Relaxed surfaces of EuO (Fm-3m)

Miller indices refer to the conventional cell with roughly a = 5.1 Å. A slab's termination, or an adsorbate's site, needn't be the most stable one. Unless it was free, the lattice is the bulk crystal's, which may come from another functional.

A (100) slab (6 Eu and 6 O atoms, net moment 42 μB), relaxed in r2SCAN:
12
Lattice="3.5691 0 0 0 3.5691 0 0 0 28.0785" pbc="T T F"
Eu 0 0 7.717
O 1.785 1.785 7.87
O 0 0 10.192
Eu 1.785 1.785 10.266
Eu 0 0 12.779
O 1.785 1.785 12.797
O 0 0 15.282
Eu 1.785 1.785 15.3
Eu 0 0 17.813
O 1.785 1.785 17.887
O 0 0 20.208
Eu 1.785 1.785 20.361

A (511) slab (22 Eu and 22 O atoms, net moment 154 μB), relaxed in r2SCAN:
44
Lattice="7.1381 0 0 -1.7845 9.2727 0 0 0 26.1451" pbc="T T F"
Eu 0.008 0.399 7.716
O 1.59 1.924 8.417
O 5.545 1.912 8.41
Eu 3.571 3.319 8.635
Eu -0.01 3.631 8.771
O 1.828 5.166 9.349
O 5.295 5.133 9.396
Eu 3.565 6.82 9.588
Eu 0.032 6.898 9.64
O 5.363 8.66 10.008
O 1.772 8.51 10.334
Eu 1.815 1.015 10.606
Eu 5.311 0.988 10.591
O 3.566 2.732 11.082
O 0.004 2.813 11.113
Eu 1.803 4.467 11.635
Eu 5.337 4.466 11.64
O -0.013 6.209 12.041
O 3.587 6.225 12.032
Eu 1.79 7.895 12.625
Eu 5.352 7.919 12.563
O 1.785 0.343 13.073
O 5.354 0.343 13.073
Eu -0.005 2.064 13.52
Eu 3.571 2.04 13.582
O 5.336 3.735 14.113
O 1.798 3.751 14.104
Eu -0.019 5.492 14.51
Eu 3.586 5.494 14.505
O 1.78 7.147 15.033
O 5.356 7.227 15.063
Eu -0.03 8.944 15.539
Eu 3.612 8.971 15.554
O 0.012 1.449 15.811
O 3.56 1.3 16.137
Eu 1.753 3.061 16.505
Eu 5.358 3.14 16.557
O 3.627 4.827 16.749
O -0.044 4.793 16.796
Eu 1.795 6.328 17.374
Eu 5.352 6.641 17.51
O 0.195 8.035 17.728
O 3.378 8.047 17.735
Eu 3.561 0.288 18.429

A (310) slab (26 Eu and 26 O atoms, net moment 182 μB), relaxed in r2SCAN:
52
Lattice="5.0474 0 0 0 15.9613 0 0 0 25.8348" pbc="T T F"
Eu 0 0.209 7.695
O 2.524 0.311 7.931
Eu 2.524 2.52 8.547
Eu 2.524 10.505 8.515
O 0 2.401 8.639
O 0 10.581 8.76
Eu 0 4.841 9.334
Eu 0 12.776 9.35
O 2.524 4.797 9.515
O 2.524 12.661 9.486
Eu 2.524 15.135 9.964
O 0 15.249 9.993
Eu 2.524 7.125 10.122
O 0 7.077 10.323
Eu 0 9.497 10.808
O 2.524 9.569 10.83
Eu 0 1.608 10.924
O 2.524 1.656 10.854
O 0 4.017 11.663
O 0 12.019 11.688
Eu 2.524 3.993 11.76
Eu 2.524 11.979 11.773
O 2.524 6.413 12.499
Eu 0 14.372 12.516
O 2.524 14.365 12.494
Eu 0 6.401 12.595
Eu 2.524 0.782 13.24
O 0 0.769 13.336
O 0 8.779 13.341
Eu 2.524 8.772 13.318
Eu 0 3.19 14.075
O 2.524 11.125 14.147
Eu 0 11.164 14.062
O 2.524 3.166 14.172
Eu 2.524 5.575 14.911
O 0 5.527 14.98
O 0 13.575 15.005
Eu 2.524 13.647 15.027
O 2.524 0.106 15.512
Eu 0 0.057 15.713
O 2.524 7.895 15.842
Eu 0 8.009 15.871
O 0 2.386 16.32
O 0 10.482 16.349
Eu 2.524 2.342 16.5
Eu 2.524 10.368 16.484
O 2.524 12.562 17.075
O 2.524 4.782 17.195
Eu 0 4.663 17.287
Eu 0 12.639 17.32
O 0 6.872 17.904
Eu 2.524 6.974 18.14

A (310) slab (13 Eu and 13 O atoms, net moment 91 μB), relaxed in r2SCAN:
26
Lattice="5.0474 0 0 0 7.9806 0 0 0 25.0368" pbc="T T F"
Eu 0 0.16 7.7
O 2.524 0.279 7.941
Eu 2.524 2.493 8.542
O 0 2.349 8.659
Eu 0 4.744 9.31
O 2.524 4.748 9.545
Eu 2.524 7.142 9.986
O 0 7.194 9.999
Eu 0 1.581 10.94
O 2.524 1.643 10.873
O 0 4.014 11.679
Eu 2.524 4.013 11.787
Eu 0 6.385 12.518
O 2.524 6.385 12.518
Eu 2.524 0.776 13.249
O 0 0.775 13.358
Eu 0 3.208 14.097
O 2.524 3.145 14.164
O 0 5.575 15.038
Eu 2.524 5.627 15.051
O 2.524 0.04 15.492
Eu 0 0.044 15.727
O 0 2.44 16.378
Eu 2.524 2.295 16.495
O 2.524 4.509 17.096
Eu 0 4.629 17.337

A (511) slab (22 Eu and 22 O atoms, net moment 154 μB), relaxed in r2SCAN:
44
Lattice="7.1381 0 0 -1.7845 9.2727 0 0 0 26.1451" pbc="T T F"
O 3.57 1.155 8.065
Eu 1.826 2.528 8.198
Eu 5.31 2.531 8.197
O 3.566 4.177 8.828
O 0.004 4.234 8.874
Eu 1.781 5.873 9.205
Eu 5.357 5.87 9.211
O -0.013 7.504 9.829
O 3.582 7.508 9.832
Eu 1.785 9.245 9.987
Eu 5.353 9.212 10.106
O 1.773 1.733 10.608
O 5.365 1.733 10.608
Eu 0 3.412 11.113
Eu 3.569 3.417 11.144
O 1.792 5.181 11.553
O 5.346 5.177 11.558
Eu 0.013 6.883 12.129
Eu 3.557 6.882 12.131
O 5.355 8.614 12.545
O 1.783 8.599 12.605
Eu 1.785 1.03 13.073
Eu 5.354 1.03 13.073
O 0.001 2.734 13.54
O 3.568 2.719 13.6
Eu 1.772 4.45 14.016
Eu 5.366 4.452 14.014
O -0.007 6.152 14.592
O 3.577 6.156 14.587
Eu 1.785 7.921 15.032
Eu 5.353 7.916 15.001
O 1.796 0.328 15.537
O 5.342 0.327 15.537
Eu 3.57 2.121 16.039
Eu 0 2.089 16.158
O 1.797 3.829 16.316
O 5.34 3.825 16.313
Eu 0.004 5.46 16.94
Eu 3.565 5.463 16.934
O 1.781 7.099 17.271
O 5.357 7.156 17.317
Eu -0.041 8.805 17.947
Eu 3.613 8.802 17.948
O -0.001 0.906 18.08

A (111) slab (10 Eu and 10 O atoms, net moment 70 μB), relaxed in r2SCAN:
20
Lattice="3.5691 0 0 0 6.1818 0 0 0 30.0306" pbc="T T F"
Eu 0 5.916 7.89
O 1.785 0.77 9.147
O 0 4.308 9.497
Eu 0 2.13 10.408
Eu 1.785 5.161 10.773
O 1.785 3.034 12.053
O 0 0.042 12.186
Eu 1.785 1.061 13.526
Eu 0 4.105 13.575
O 0 2.061 15.015
O 1.785 5.151 15.015
Eu 0 0.017 16.456
Eu 1.785 3.06 16.505
O 0 4.079 17.844
O 1.785 1.087 17.977
Eu 1.785 5.142 19.258
Eu 0 1.991 19.623
O 0 5.995 20.533
O 1.785 3.352 20.884
Eu 0 4.387 22.14

A (311) slab (14 Eu and 14 O atoms, net moment 98 μB), relaxed in r2SCAN:
28
Lattice="6.1818 0 0 2.0606 6.8342 0 0 0 26.1129" pbc="T T F"
Eu 2.445 6.751 7.767
O 3.26 4.808 8.705
O 2.124 1.033 8.767
Eu 3.981 2.527 9.046
Eu 5.293 5.827 9.301
O 5.281 0.3 9.91
O 6.117 3.719 10.221
Eu 1.002 1.609 10.727
Eu 2.073 4.937 10.756
O 3.095 2.783 11.5
O 4.195 6.191 11.531
Eu 4.133 0.635 12.262
Eu 5.135 4.024 12.338
O 6.182 1.864 13.056
O 7.212 5.281 13.056
Eu 3.107 6.538 13.775
Eu 2.048 3.093 13.851
O 3.087 0.945 14.613
O 4.048 4.371 14.582
Eu 5.18 2.118 15.386
Eu 6.169 5.625 15.357
O 0.065 0.009 15.892
O 7.083 3.428 16.203
Eu 2.949 4.735 16.812
Eu 2.201 1.201 17.067
O 4.058 2.695 17.346
O 4.982 5.754 17.408
Eu 5.798 3.811 18.346

A (110) slab (14 Eu and 14 O atoms, net moment 98 μB), relaxed in r2SCAN:
28
Lattice="5.0474 0 0 0 7.1381 0 0 0 27.9517" pbc="T T F"
Eu 0 0.006 7.845
O 2.524 0.005 8.024
Eu 2.524 1.756 9.51
Eu 2.524 5.378 9.494
O 0 1.606 9.611
O 0 5.535 9.605
Eu 0 3.57 11.148
O 2.524 3.573 11.302
O 2.524 7.133 11.285
Eu 0 7.136 11.38
O 0 1.815 13.098
Eu 2.524 1.799 13.1
O 0 5.321 13.099
Eu 2.524 5.336 13.07
Eu 0 0.018 14.881
O 2.524 0.032 14.853
O 2.524 3.538 14.853
Eu 0 3.554 14.852
O 0 1.781 16.65
Eu 2.524 5.356 16.572
O 0 5.359 16.667
Eu 2.524 1.784 16.804
O 2.524 3.748 18.34
O 2.524 6.957 18.347
Eu 0 3.597 18.442
Eu 0 7.113 18.458
O 0 5.349 19.928
Eu 2.524 5.347 20.107
